Relaxed structures: β-Al1.25Ga0.75O3/β-AlIn0.5Ga0.5O3 on β-Al0.75Ga1.25O3(010)

Each layer is strained to the substrate's lattice, and an alloy is one ordered cell. In a superlattice, the layers' middles were held while the interfaces relaxed.

A superlattice of the two layers (Al32Ga17In7O84), relaxed in r2SCAN:
140
Lattice="5.738 0 0 -2.9034 11.7321 0 0 0 21.1941" pbc="T T T"
Al 2.896 3.89 0.012
O 4.268 0.104 1.439
Al 1.353 1.806 1.419
O 1.561 3.736 1.442
Al 1.503 9.971 1.427
O -1.414 11.704 1.376
O 4.066 3.906 1.47
Ga -0.036 4.716 1.461
Ga 2.813 6.868 1.476
O 1.326 7.987 1.558
O -1.382 7.822 1.652
Al 4.312 1.059 2.923
O 0.168 1.858 2.904
O 2.755 2.006 2.929
Al 2.915 3.929 2.943
O 2.765 5.792 2.946
O 0.035 5.867 2.897
O 0.125 9.713 2.926
O 2.621 9.9 2.924
Ga -1.47 10.681 2.897
Al -0.074 7.766 2.974
O 1.498 0.008 4.393
O 4.256 0.064 4.393
Al 1.351 1.855 4.393
O 1.565 3.78 4.393
O 4.099 3.931 4.393
Ga -0.019 4.791 4.393
Ga 2.858 6.934 4.393
O -1.26 7.805 4.393
O 1.268 7.937 4.393
Al 1.458 9.901 4.393
Al 4.305 1.063 5.858
O 0.156 1.868 5.858
O 2.756 2.023 5.858
Al 2.926 3.961 5.858
O 2.8 5.834 5.858
O 0.04 5.887 5.858
Al -0.075 7.751 5.858
O 0.123 9.695 5.858
O 2.625 9.838 5.858
Ga -1.481 10.661 5.858
O 4.257 0.075 7.325
Al 1.351 1.826 7.336
O 1.558 3.772 7.32
O 4.104 3.938 7.298
Ga -0.019 4.806 7.335
Ga 2.859 6.92 7.333
O -1.263 7.794 7.294
O 1.276 7.941 7.319
Al 1.463 9.929 7.335
O -1.405 11.723 7.338
Al 2.914 3.914 8.733
Al -0.066 7.8 8.729
Al 4.306 1.05 8.81
O 0.172 1.805 8.815
O 2.754 1.985 8.78
O 2.781 5.809 8.81
O 0.058 5.914 8.811
O 0.126 9.727 8.778
O 2.613 9.894 8.813
Ga -1.477 10.674 8.838
O 4.175 3.866 10.087
O -1.338 7.87 10.078
O 1.52 3.7 10.166
Ga 0.004 4.756 10.232
Ga 2.834 6.974 10.227
O 1.313 8.021 10.176
O 4.264 0.094 10.299
Al 1.315 1.769 10.319
Al 1.495 9.976 10.322
O -1.437 11.674 10.37
Al 4.293 0.992 11.835
O 0.144 1.792 11.836
O 2.694 1.823 11.816
In 2.945 3.961 11.767
O 0.041 5.661 11.839
O 2.81 6.071 11.838
In -0.112 7.769 11.765
O 0.133 9.913 11.801
O 2.674 9.952 11.831
Al -1.469 10.734 11.86
O 4.284 0.113 13.374
Al 1.281 1.71 13.386
O 1.476 3.612 13.368
O 4.243 3.746 13.368
Ga 0.013 4.7 13.396
Ga 2.823 7.031 13.396
O -1.411 7.998 13.365
O 1.358 8.123 13.367
Al 1.552 10.026 13.391
O -1.455 11.619 13.384
Al 4.291 0.967 14.941
O 0.157 1.723 14.941
O 2.682 1.766 14.941
In 2.908 3.896 14.941
O 0.055 5.706 14.941
O 2.78 6.026 14.941
In -0.073 7.836 14.941
O 0.153 9.966 14.941
O 2.678 10.009 14.941
Al -1.457 10.766 14.941
O 4.289 0.126 16.504
Al 1.268 1.682 16.504
O 1.45 3.602 16.504
O 4.249 3.761 16.504
Ga 0.009 4.727 16.504
Ga 2.826 7.005 16.504
O -1.414 7.971 16.504
O 1.384 8.13 16.504
Al 1.566 10.05 16.504
O -1.454 11.606 16.504
O 2.727 6.005 18.032
Al 4.299 0.974 18.062
O 0.15 1.774 18.071
O 2.688 1.784 18.073
In 2.932 3.909 18.107
O -0.014 5.648 18.09
In -0.085 7.786 18.08
O 0.149 9.942 18.076
O 2.676 10.015 18.056
Al -1.452 10.754 18.056
O 4.281 0.122 19.618
Al 1.313 1.743 19.604
Ga -0.024 4.643 19.649
Ga 2.79 6.911 19.636
O -1.469 7.927 19.618
O 1.37 8.082 19.623
Al 1.545 10.016 19.593
O -1.438 11.648 19.592
O 1.523 3.654 19.732
O 4.124 3.816 19.817
Al 4.305 1.05 21.128
O 0.172 1.805 21.118
O 0.053 5.706 21.118
O 2.788 5.827 21.126
O 0.132 9.91 21.143
O 2.682 9.952 21.128
Al -1.469 10.743 21.099
O 2.745 1.965 21.162
In -0.134 7.778 21.192
